Relaxed point defects in Mg2HfSn2Se8 (C2/m)

Each is one defect in a periodic cell, named by the atoms that it adds and removes. Nearby atoms may have rearranged, and its site needn't be the most stable one. Unless it was free, the lattice is the bulk crystal's, which may come from another functional.

One interstitial Cu atom (CuHf4Mg8Se32Sn8), relaxed in r2SCAN+rVV10 with the lattice free:
53
Lattice="4.4278 7.7186 -6.3306 0 15.4373 -0.0001 17.799 15.4373 -6.2777" pbc="T T T"
Se 21.1 21.255 -11.063
Se 21.1 25.063 -11.063
Se 21.126 28.877 -11.063
Se 21.126 32.878 -11.063
Mg 17.836 23.159 -8.624
Se 8.867 11.591 -7.864
Se 12.217 13.545 -7.871
Se 15.547 15.44 -7.869
Se 12.217 17.336 -7.871
Se 8.867 19.289 -7.864
Se 15.644 19.322 -7.867
Se 8.963 23.159 -7.908
Se 15.399 23.159 -7.897
Se 15.644 26.996 -7.867
Se 12.221 21.241 -7.844
Se 12.221 25.077 -7.844
Hf 10.987 15.44 -6.425
Sn 14.479 17.417 -6.367
Sn 14.479 28.901 -6.367
Sn 7.759 9.663 -6.331
Hf 4.423 11.495 -6.27
Sn 7.78 13.492 -6.283
Sn 7.78 17.389 -6.283
Mg 11.112 19.302 -6.31
Hf 4.423 19.385 -6.271
Sn 7.759 21.218 -6.331
Sn 14.453 21.206 -6.278
Hf 11.183 23.159 -6.281
Sn 14.453 25.112 -6.278
Mg 11.112 27.016 -6.31
Mg 17.809 30.878 -6.314
Se 13.258 15.44 -4.85
Se 10.028 13.546 -4.777
Se 10.028 17.334 -4.777
Se 13.359 19.272 -4.751
Se 10.005 21.271 -4.779
Se 6.684 23.159 -4.786
Se 10.005 25.047 -4.779
Se 13.359 27.046 -4.751
Se 6.611 11.571 -4.739
Se 6.709 15.44 -4.74
Se 6.611 19.309 -4.739
Se 13.338 23.159 -4.717
Cu 4.428 15.44 -4.018
Mg 2.234 11.627 -3.189
Mg 8.851 15.44 -3.161
Mg 2.234 19.254 -3.189
Mg 8.897 23.159 -3.165
Se 1.097 1.937 -1.556
Se 1.154 5.608 -1.568
Se 4.421 7.722 -1.596
Se 1.154 9.835 -1.568
Se 1.097 13.506 -1.556
